Relaxed structures from a DFT study of randomly placed S atoms on Al sites in RuAl (Pm-3m); 2.8 per 100 lattice sites, or 6% of the Al sites

They can include metastable forms, forms that only their symmetry keeps from distorting, and reference structures, such as a clean host or a free molecule. Many lattices were held, and may come from another functional. Learned potentials proposed many of the starting structures, and made any amorphous part.

A periodic cell (100 Al, 106 Ru and 6 S atoms), relaxed in PBEsol with the lattice free:
212
Lattice="-0.0032 -11.8806 5.9585 2.9829 -5.933 -11.9038 14.8724 2.9672 2.965" pbc="T T T"
Al 4.466 -7.421 -10.519
Ru 3.025 -8.853 -8.88
Ru 3.046 -5.996 -8.883
Ru 5.912 -5.975 -8.883
Ru 11.863 -5.895 -8.894
Ru 5.853 -8.806 -8.779
Ru 9.022 -5.831 -8.795
Al 7.443 -10.367 -7.53
Al 7.546 -7.45 -7.521
S 4.368 -7.326 -7.522
S 10.495 -4.379 -7.5
Al 13.489 -4.448 -7.455
Al 4.479 -13.348 -7.426
Al 4.5 -10.481 -7.416
Al 10.404 -7.514 -7.428
Al 13.378 -7.398 -7.45
Al 7.328 -4.488 -7.417
Al 4.461 -4.352 -7.433
Al 16.365 -4.448 -7.447
Ru 3.135 -8.827 -6.058
Ru 11.761 -5.833 -6.063
Ru 9.028 -3.117 -6.069
Ru 11.909 -11.884 -5.951
Ru 11.928 -8.898 -5.969
Ru 14.879 -8.893 -5.962
Ru 5.884 -6.168 -6.021
Ru 3.041 -5.987 -6.02
Ru 14.864 -5.942 -5.958
Ru 5.953 -2.965 -5.953
Ru 11.859 -3.004 -6
Ru 14.878 -2.955 -5.957
Ru 2.988 -14.835 -5.941
Ru 5.958 -14.829 -5.944
Ru 2.982 -11.867 -5.95
Ru 6.022 -11.808 -5.886
Ru 8.853 -11.791 -5.87
Ru 8.944 -8.938 -5.94
Ru 8.803 -6.054 -5.85
Ru 2.884 -3.091 -5.838
Ru 6.182 -8.94 -5.715
Al 16.385 -1.487 -4.571
Al 4.472 -16.33 -4.454
Al 10.417 -16.322 -4.464
Al 7.481 -13.486 -4.467
Al 10.405 -13.362 -4.469
Al 13.365 -13.383 -4.478
Al 4.478 -13.338 -4.457
Al 4.378 -10.379 -4.451
Al 10.512 -10.376 -4.465
Al 13.402 -10.386 -4.466
Al 16.362 -10.391 -4.471
Al 10.508 -7.428 -4.473
Al 13.374 -7.401 -4.485
Al 16.381 -7.406 -4.468
Al 4.578 -4.502 -4.495
Al 7.445 -4.363 -4.483
Al 13.382 -4.442 -4.476
Al 16.261 -4.444 -4.471
Al 10.398 -1.501 -4.479
Al 13.401 -1.499 -4.471
Al 7.453 -16.347 -4.438
S 7.432 -10.53 -4.433
Al 4.384 -7.453 -4.358
S 7.469 -7.317 -4.447
Al 10.398 -4.485 -4.375
S 1.44 -4.397 -4.413
Ru 8.738 -8.912 -3.157
Ru 6.039 -6.041 -3.085
Ru 2.882 -5.839 -3.098
Ru 2.979 -14.84 -2.979
Ru 5.961 -14.832 -2.974
Ru 14.866 -14.836 -2.994
Ru 17.842 -14.835 -2.978
Ru 2.977 -11.884 -2.963
Ru 11.907 -11.89 -2.986
Ru 14.867 -11.881 -2.984
Ru 6.034 -11.803 -3.042
Ru 8.882 -11.803 -3.023
Ru 11.9 -8.905 -2.968
Ru 14.877 -8.894 -2.99
Ru 8.876 -6.029 -3.008
Ru 11.915 -5.939 -2.975
Ru 14.875 -5.931 -2.991
Ru 2.934 -3.02 -3.021
Ru 5.933 -2.983 -2.982
Ru 8.934 -2.97 -2.991
Ru 11.914 -2.967 -2.996
Ru 8.964 -14.873 -2.931
Ru 11.839 -14.898 -2.91
Ru 2.96 -8.91 -2.945
Ru 5.943 -8.927 -2.942
Ru 15.005 -2.86 -2.881
Al 4.451 -13.372 -1.483
Al 7.454 -13.366 -1.488
Al 13.382 -13.362 -1.484
Al 16.36 -13.359 -1.499
Al 10.41 -13.253 -1.501
Al 1.483 -10.4 -1.471
Al 4.476 -10.411 -1.487
Al 10.4 -10.386 -1.507
Al 13.392 -10.39 -1.493
Al 16.356 -10.389 -1.503
Al 1.491 -7.4 -1.49
Al 4.457 -7.397 -1.508
Al 10.401 -7.438 -1.513
Al 13.4 -7.426 -1.483
Al 16.375 -7.413 -1.514
Al 16.395 -4.561 -1.534
Al 4.459 -4.474 -1.516
Al 7.435 -4.466 -1.5
Al 10.405 -4.462 -1.505
Al 13.409 -4.433 -1.501
Al 7.43 -1.595 -1.49
Al 1.491 -1.49 -1.493
Al 4.461 -1.488 -1.498
Al 10.405 -1.477 -1.501
Al 13.283 -1.479 -1.488
Al 7.43 -10.391 -1.39
Al 7.427 -7.443 -1.391
Al 1.491 -4.447 -1.377
Ru 14.931 -2.924 -0.06
Ru 14.942 -0.067 -0.079
Ru 6.002 0.061 -0.064
Ru 8.862 0.066 -0.081
Ru 2.989 -11.886 0.004
Ru 5.936 -11.914 0.008
Ru 8.931 -11.903 0.006
Ru 11.906 -11.874 0.015
Ru 14.869 -11.868 0.001
Ru 2.982 -8.91 -0.001
Ru 5.916 -8.903 0.022
Ru 8.942 -8.911 -0.004
Ru 11.89 -8.914 -0.005
Ru 14.888 -8.911 -0.002
Ru 2.987 -5.946 -0.005
Ru 5.937 -5.928 -0.011
Ru 8.936 -5.942 -0.01
Ru 11.897 -5.938 -0.014
Ru 14.879 -5.926 -0.004
Ru 2.999 -2.96 0.011
Ru 5.93 -2.964 0.012
Ru 8.931 -2.963 0
Ru 11.888 -2.977 -0.001
Ru 2.994 0.002 0.014
Ru 11.892 0.004 0.011
Al 7.429 -10.402 1.392
Al 4.454 -13.374 1.51
Al 7.451 -13.372 1.494
Al 1.48 -13.26 1.494
Al 1.49 -10.391 1.493
Al 4.47 -10.404 1.509
Al 10.396 -10.396 1.5
Al 13.4 -10.397 1.495
Al 16.371 -10.414 1.509
Al 1.487 -7.422 1.485
Al 4.474 -7.433 1.508
Al 7.437 -7.432 1.494
Al 10.4 -7.432 1.497
Al 13.387 -7.419 1.468
Al 7.445 -4.462 1.471
Al 10.414 -4.457 1.487
Al 1.495 -4.434 1.505
Al 4.431 -4.44 1.503
Al 13.395 -4.44 1.466
Al 7.431 -1.452 1.478
Al 10.38 -1.459 1.474
Al 13.399 -1.495 1.46
Al 4.479 -1.448 1.511
Al 10.383 1.491 1.478
Al 13.391 1.483 1.471
Ru 11.894 -11.885 2.95
Ru 5.958 -2.967 2.94
Ru 11.896 -0.009 2.947
Ru 2.985 -11.889 2.985
Ru 14.914 -11.926 3.019
Ru 8.857 -11.821 3.039
Ru 8.85 -8.974 3.043
Ru 2.978 -8.896 2.973
Ru 11.898 -8.899 2.961
Ru 14.859 -8.907 2.965
Ru 2.974 -5.938 2.978
Ru 5.942 -5.941 2.967
Ru 8.928 -5.943 2.968
Ru 11.903 -5.939 2.964
Ru 14.87 -5.933 2.966
Ru 8.924 -2.959 2.957
Ru 11.898 -2.957 2.966
Ru 14.862 -2.974 2.976
Ru 14.853 -0.002 2.959
Ru 6.015 -11.819 3.053
Ru 6.019 -8.976 3.052
S 7.446 -10.41 4.441
Al 10.413 -4.455 4.448
Al 1.485 -10.394 4.471
Al 4.359 -10.388 4.468
Al 10.514 -10.393 4.456
Al 13.388 -10.403 4.461
Al 4.468 -7.416 4.472
Al 10.403 -7.432 4.452
Al 13.386 -7.422 4.463
Al 7.415 -7.304 4.477
Al 7.433 -4.459 4.461
Al 13.377 -4.457 4.461
Al 13.389 -1.468 4.467
Ru 6.007 -8.966 5.882
Ru 8.854 -8.962 5.877
Ru 11.887 -5.944 5.943
Ru 14.876 -5.935 5.946
Ru 14.866 -2.964 5.937
Ru 11.889 -8.904 5.957
Ru 14.863 -8.915 5.957
Al 13.384 -7.41 7.436

A periodic cell (100 Al, 106 Ru and 6 S atoms), relaxed in PBEsol with the lattice free:
212
Lattice="-2.9709 5.9519 -11.8969 2.9652 -11.8964 -5.9434 -14.8554 -2.9804 -0.0021" pbc="T T T"
Ru -0.079 -5.869 -17.775
Al -7.439 -7.438 -16.458
Al -13.27 -7.43 -16.369
Al -10.401 -7.437 -16.353
S -1.472 -4.45 -16.359
Al -4.475 -7.425 -16.339
Al -7.441 -4.483 -16.336
Al -4.59 -4.492 -16.321
Ru -2.905 -3.044 -14.951
Ru -11.908 -8.947 -14.877
Ru -14.925 -6.016 -14.945
Ru -11.894 -5.935 -14.872
Ru -2.916 -5.866 -14.941
Ru -0.067 -5.873 -14.937
Ru -14.845 -2.976 -14.861
Ru -11.883 -2.985 -14.868
Ru -8.922 -2.983 -14.875
Ru -5.934 -2.976 -14.857
Ru -8.859 -8.874 -14.817
Ru -8.871 -6.014 -14.821
Ru -6.04 -6.037 -14.728
Al -4.339 -7.401 -13.466
Al -1.498 -7.413 -13.477
Al -13.398 -10.411 -13.38
Al -10.402 -10.307 -13.379
S -7.503 -7.511 -13.444
Al -13.394 -7.445 -13.388
Al -10.507 -7.435 -13.384
Al -13.377 -4.474 -13.397
Al -10.377 -4.488 -13.377
Al -4.447 -4.467 -13.386
Al -7.417 -4.372 -13.365
Al -16.34 -1.491 -13.391
Al -13.365 -1.484 -13.38
Al -10.397 -1.495 -13.382
Al -7.438 -1.483 -13.379
Al -4.45 -1.488 -13.401
Al -1.487 -1.495 -13.404
Al -7.422 1.477 -13.385
Al -4.463 1.497 -13.384
Al -1.48 -4.452 -13.277
Ru -8.849 -8.897 -11.951
Ru -8.773 -6.043 -11.996
Ru -11.911 -8.925 -11.895
Ru -5.992 -8.801 -11.947
Ru -14.833 -5.94 -11.908
Ru -11.883 -5.943 -11.882
Ru -2.956 -5.93 -11.899
Ru -14.869 -2.99 -11.902
Ru -11.871 -2.993 -11.893
Ru -8.925 -2.999 -11.876
Ru -5.923 -2.982 -11.891
Ru -2.979 -2.939 -11.914
Ru -14.873 0.009 -11.897
Ru -11.868 0.005 -11.885
Ru -8.93 0.004 -11.882
Ru -5.934 0.007 -11.893
Ru -2.969 0.003 -11.893
Ru -14.858 2.96 -11.906
Ru -11.9 2.95 -11.884
Ru -8.906 2.959 -11.886
Ru -5.958 2.971 -11.887
Ru -2.959 2.972 -11.902
Ru -0.109 -8.866 -11.836
Ru -5.807 -6.035 -11.792
Ru -0.077 -6.019 -11.826
Ru -3.008 -8.73 -11.704
Al -13.377 -1.492 -10.521
Al -7.422 -1.492 -10.51
Al -4.458 -10.493 -10.42
Al -13.271 -10.43 -10.419
Al -10.396 -10.406 -10.432
Al -7.424 -10.419 -10.449
Al -13.387 -7.445 -10.401
Al -10.381 -7.442 -10.431
S -4.57 -7.432 -10.376
S -1.358 -7.41 -10.404
Al -13.375 -4.45 -10.392
Al -10.383 -4.454 -10.397
Al -7.404 -4.475 -10.411
Al -4.443 -4.365 -10.398
Al -1.496 -4.361 -10.421
Al -16.328 -1.488 -10.397
Al -10.398 -1.496 -10.386
Al -4.474 -1.471 -10.387
Al -1.473 -1.466 -10.391
Al -16.349 1.478 -10.402
Al -13.377 1.473 -10.397
Al -10.398 1.47 -10.372
Al -7.44 1.481 -10.389
Al -4.464 1.468 -10.395
Al -4.455 4.36 -10.421
Al -7.512 -7.431 -10.308
Ru -2.964 -6.136 -9.108
Ru -5.84 -8.851 -9.028
Ru -0.102 -8.849 -8.99
Ru -5.85 -5.973 -8.95
Ru -0.089 -5.995 -8.966
Ru -11.899 -11.889 -8.912
Ru -8.91 -11.885 -8.933
Ru -5.971 -11.879 -8.931
Ru -11.89 -8.92 -8.919
Ru -8.92 -8.949 -8.925
Ru -2.977 -8.929 -8.916
Ru -11.867 -5.945 -8.938
Ru -8.919 -5.922 -8.929
Ru -2.972 -2.981 -8.918
Ru -0.01 -2.972 -8.92
Ru -14.795 -2.907 -8.851
Ru -11.957 -2.914 -8.864
Ru -8.837 -2.923 -8.865
Ru -6 -2.923 -8.856
Ru -11.951 -0.054 -8.881
Ru -8.847 -0.051 -8.87
Ru -2.972 0.006 -8.928
Ru -8.975 3.015 -8.863
Ru -5.947 2.957 -8.916
Ru -2.965 2.98 -8.913
Ru -14.789 -0.072 -8.842
Ru -6.026 -0.061 -8.831
Al 1.457 -10.396 -7.55
Al -13.381 -7.444 -7.451
Al -1.507 -4.478 -7.456
Al -10.411 -13.39 -7.426
Al -10.42 -10.428 -7.423
Al -7.419 -10.388 -7.449
Al -4.468 -10.407 -7.441
Al -1.476 -10.402 -7.426
Al -10.389 -7.434 -7.446
Al -7.417 -7.444 -7.445
Al 1.459 -7.435 -7.437
Al -13.371 -4.572 -7.433
Al -7.412 -4.573 -7.439
Al -4.448 -4.459 -7.438
Al -10.403 -4.437 -7.433
S -13.382 -1.496 -7.446
Al -10.4 -1.497 -7.443
S -7.427 -1.496 -7.449
Al -4.353 -1.483 -7.43
Al -1.474 -1.469 -7.427
Al -10.398 1.369 -7.432
Al -4.482 1.493 -7.417
Al -1.607 1.503 -7.412
Al -7.427 1.618 -7.398
Al -1.493 -7.463 -7.327
Al -4.439 -7.444 -7.346
Ru -8.917 -11.886 -5.962
Ru -5.957 -11.892 -5.954
Ru -11.881 -8.922 -5.965
Ru -8.913 -8.928 -5.95
Ru -5.948 -8.93 -5.952
Ru -2.972 -5.939 -5.951
Ru -0.008 -5.941 -5.963
Ru -14.787 -2.897 -6.02
Ru -11.95 -2.922 -6.005
Ru -8.847 -2.915 -6.007
Ru -6.017 -2.896 -6.022
Ru -14.808 -0.061 -6.014
Ru -11.967 -0.071 -6.011
Ru -8.85 -0.057 -6.006
Ru -6.005 -0.048 -6.007
Ru -11.966 -11.966 -5.893
Ru -2.97 -11.905 -5.948
Ru 0.057 -11.818 -5.866
Ru 0.059 -8.991 -5.878
Ru -2.972 -8.949 -5.932
Ru -11.874 -5.952 -5.941
Ru -8.923 -5.946 -5.944
Ru -5.933 -5.941 -5.945
Ru -2.969 -2.984 -5.943
Ru -0.016 -2.978 -5.943
Ru -2.975 0.012 -5.927
Al -10.417 -10.419 -4.471
Al -7.42 -10.428 -4.452
Al -13.372 -7.436 -4.461
Al -10.398 -7.448 -4.455
Al -7.429 -7.438 -4.465
Al -4.457 -7.444 -4.452
Al -1.48 -7.443 -4.457
Al 1.485 -7.321 -4.465
Al -13.377 -4.46 -4.479
Al -7.424 -4.45 -4.472
Al -10.399 -4.436 -4.497
Al -4.471 -4.444 -4.471
Al -10.404 -1.489 -4.484
Al -4.474 -1.499 -4.47
Al -1.475 -1.472 -4.479
Al -4.501 1.392 -4.466
Al -1.491 1.505 -4.472
Al -1.49 -4.464 -4.449
Al -13.376 -1.49 -4.354
Al -7.428 -1.491 -4.35
Ru -2.975 -5.955 -2.977
Ru -0.009 -5.95 -2.965
Ru -11.886 -5.944 -2.981
Ru -8.914 -5.948 -2.982
Ru -5.949 -5.948 -2.975
Ru -14.865 -2.991 -2.977
Ru -11.877 -2.99 -2.981
Ru -8.93 -2.988 -2.983
Ru -5.93 -2.984 -2.967
Ru -2.971 -2.96 -2.973
Ru -0.002 -2.964 -2.974
Ru -2.978 -0.006 -2.972
Ru -5.936 -0.007 -2.945
Al -10.398 -4.48 -1.487
Al -7.43 -4.46 -1.49
Al -13.392 -4.447 -1.48
Al -10.401 -1.493 -1.49
Al -7.446 -1.504 -1.484
Al -4.436 -1.481 -1.46
Al -1.492 -1.48 -1.463

A periodic cell (100 Al, 106 Ru and 6 S atoms), relaxed in PBEsol with the lattice free:
212
Lattice="-0.0047 -5.9397 11.8848 -8.9037 8.9119 5.9472 -11.9109 -8.9442 -2.9839" pbc="T T T"
Al -13.393 -7.461 -1.498
Al -10.403 -7.457 -1.498
Ru -8.859 -5.88 -0.114
Ru -6.031 -3.062 -0.113
Ru -11.901 -8.932 -0.001
Ru -14.876 -5.976 -0.01
Ru -11.895 -5.987 0.001
Ru -8.898 -3.037 -0.025
Al -13.386 -7.471 1.499
Al -10.426 -7.463 1.494
Al -16.367 -4.483 1.475
Al -13.39 -4.489 1.477
Al -10.409 -4.479 1.471
Al -4.474 -4.459 1.47
Al -13.405 -1.489 1.49
Al -10.414 -1.507 1.482
Al -7.436 -1.503 1.469
Al -4.473 -1.498 1.471
Al -1.487 -1.485 1.484
Al -4.461 1.485 1.49
Al -7.438 -4.478 1.58
Ru -17.824 -0.003 2.912
Ru -14.965 0.132 2.859
Ru -11.958 -11.863 3.008
Ru -8.949 -8.932 2.973
Ru -14.892 -5.962 2.963
Ru -11.881 -5.96 2.968
Ru -8.952 -5.959 2.966
Ru -5.933 -5.952 2.978
Ru -17.851 -3.001 2.979
Ru -14.864 -2.993 2.978
Ru -11.914 -3.005 2.975
Ru -8.927 -2.988 2.977
Ru -5.949 -2.969 2.965
Ru -2.985 -2.983 2.966
Ru -11.926 -0.009 2.977
Ru -8.915 -0.005 2.964
Ru -5.949 -0.013 2.968
Ru -2.98 0.004 2.97
Ru -8.917 2.957 2.976
Ru -5.941 2.965 2.975
Ru -11.993 -9.048 3.108
Al -10.416 -1.493 4.344
S -13.458 -10.481 4.381
Al -13.387 -7.363 4.361
Al -7.443 -7.441 4.351
Al -19.325 -1.505 4.447
Al -16.346 -1.488 4.437
Al -13.394 -1.492 4.446
Al -1.483 -1.486 4.358
Al -13.294 4.478 4.442
Al -10.307 -10.378 4.505
Al -10.424 -7.461 4.475
Al -16.347 -4.505 4.466
Al -13.378 -4.486 4.48
Al -10.412 -4.481 4.481
Al -7.456 -4.465 4.465
Al -4.46 -4.453 4.454
Al -7.448 -1.495 4.462
Al -4.453 -1.491 4.457
Al -16.357 1.381 4.542
Al -13.39 1.476 4.453
Al -10.414 1.462 4.459
Al -7.445 1.464 4.462
Al -4.443 1.478 4.463
Al -10.399 4.453 4.459
Al -7.42 4.458 4.454
Ru -11.993 -11.767 5.821
Ru -14.753 -9.057 5.816
Ru -17.838 -2.993 5.934
Ru -14.876 -3.011 5.922
Ru -5.941 -2.998 5.913
Ru -14.844 -0.014 5.932
Ru -5.946 0.012 5.924
Ru -11.902 2.947 5.937
Ru -14.889 3 5.919
Ru -8.906 2.958 5.929
Ru -5.939 2.96 5.949
Ru -11.895 5.948 5.947
Ru -8.906 5.934 5.946
Ru -8.904 8.907 5.948
Ru -14.777 -6.099 6.043
Ru -11.92 -5.987 5.978
Ru -8.873 -5.994 5.968
Ru -6.009 -6.008 5.991
Ru -11.824 -2.927 5.998
Ru -9.007 -2.909 6.008
Ru -2.905 -2.904 6.008
Ru -11.829 -0.086 6.008
Ru -8.986 -0.071 6.003
Ru -17.856 -0.03 5.954
Ru -2.94 -0.049 5.976
Ru -12.011 -8.828 6.056
Ru -8.846 -8.836 6.055
S -7.345 -7.341 7.348
Al -10.414 -10.419 7.423
Al -16.447 -7.472 7.409
Al -4.374 -7.424 7.417
Al -10.4 -4.596 7.439
Al -1.488 -4.556 7.421
Al -16.347 -4.496 7.417
Al -4.459 -4.458 7.416
Al -13.371 -4.373 7.425
Al -7.445 -4.363 7.417
Al -19.346 -1.513 7.442
Al -16.354 -1.508 7.428
Al -13.484 -1.515 7.426
S -10.412 -1.502 7.422
Al -7.333 -1.497 7.419
Al -4.552 -1.49 7.424
Al -16.351 1.479 7.419
Al -13.372 1.465 7.428
Al -7.439 1.469 7.431
Al -4.433 1.478 7.444
Al -10.402 1.576 7.43
Al -10.401 4.448 7.425
Al -7.421 4.446 7.432
Al -13.39 -10.516 7.507
Al -10.389 -7.488 7.462
S -13.348 -7.407 7.469
Ru -8.829 -12.039 8.789
Ru -14.781 -8.838 8.774
Ru -6.088 -8.794 8.799
Ru -8.83 -6.085 8.823
Ru -11.824 -0.092 8.842
Ru -8.989 -0.091 8.836
Ru -11.891 -11.921 8.904
Ru -11.922 -8.908 8.894
Ru -17.859 -5.973 8.91
Ru -14.812 -6.013 8.86
Ru -11.968 -6.037 8.855
Ru -5.981 -5.971 8.857
Ru -2.983 -5.933 8.924
Ru -17.852 -2.993 8.909
Ru -14.868 -2.999 8.94
Ru -5.943 -2.992 8.932
Ru -11.821 -2.929 8.85
Ru -8.985 -2.935 8.853
Ru -2.941 -2.936 8.858
Ru -14.856 -0.023 8.919
Ru -5.944 -0.001 8.915
Ru -11.892 2.962 8.923
Ru -8.903 2.964 8.925
Ru -5.93 2.97 8.912
Ru -8.895 5.931 8.91
Ru -8.836 -9.118 9.051
Al -16.354 -4.499 10.287
Al -13.4 -10.423 10.387
Al -10.516 -10.437 10.388
Al -10.399 -7.462 10.387
Al -16.348 -7.449 10.377
Al -4.483 -7.439 10.381
Al -19.347 -4.474 10.39
Al -13.381 -4.474 10.389
Al -10.408 -4.492 10.36
Al -7.458 -4.472 10.375
Al -4.455 -4.455 10.381
Al -1.485 -4.443 10.384
Al -16.347 -1.507 10.417
Al -13.4 -1.513 10.412
Al -7.441 -1.494 10.39
Al -4.434 -1.472 10.389
Al -13.361 1.454 10.382
Al -10.401 1.461 10.385
Al -7.438 1.461 10.383
Al -10.389 4.467 10.405
Al -7.422 4.475 10.413
S -7.445 -10.415 10.523
Al -13.402 -7.443 10.501
Al -7.446 -7.356 10.486
Al -10.4 -1.5 10.501
Ru -14.88 -8.946 11.859
Ru -11.903 -8.93 11.895
Ru -11.893 -5.958 11.862
Ru -17.784 -5.897 11.939
Ru -14.928 -5.916 11.913
Ru -8.95 -5.947 11.879
Ru -5.934 -5.94 11.877
Ru -2.983 -5.942 11.876
Ru -17.839 -3.032 11.901
Ru -11.918 -2.987 11.866
Ru -8.916 -3 11.872
Ru -5.943 -2.972 11.872
Ru -2.988 -2.974 11.887
Ru -14.884 0.03 11.906
Ru -11.903 -0.016 11.871
Ru -8.904 0.001 11.882
Ru -5.931 -0.013 11.888
Ru -11.894 2.978 11.858
Ru -8.899 2.965 11.869
Ru -14.962 -3.1 12.003
S -16.429 -4.557 13.301
Al -19.448 -4.463 13.33
Al -16.356 -1.508 13.294
Al -16.36 -7.549 13.364
Al -10.421 -4.461 13.372
Al -7.43 -4.465 13.362
Al -13.307 -4.446 13.379
Al -13.409 -1.495 13.374
Al -10.405 -1.499 13.365
Al -7.436 -1.5 13.368
Al -4.441 -1.474 13.355
Al -10.399 1.483 13.358
Al -7.417 1.491 13.374
Ru -11.889 0 14.844
Ru -5.943 0.006 14.843
Ru -11.906 -2.969 14.858
Ru -8.914 -0.002 14.851
Ru -8.897 2.969 14.852
Ru -14.984 -2.808 14.997
Al -10.396 1.482 16.343
Al -7.423 1.483 16.34
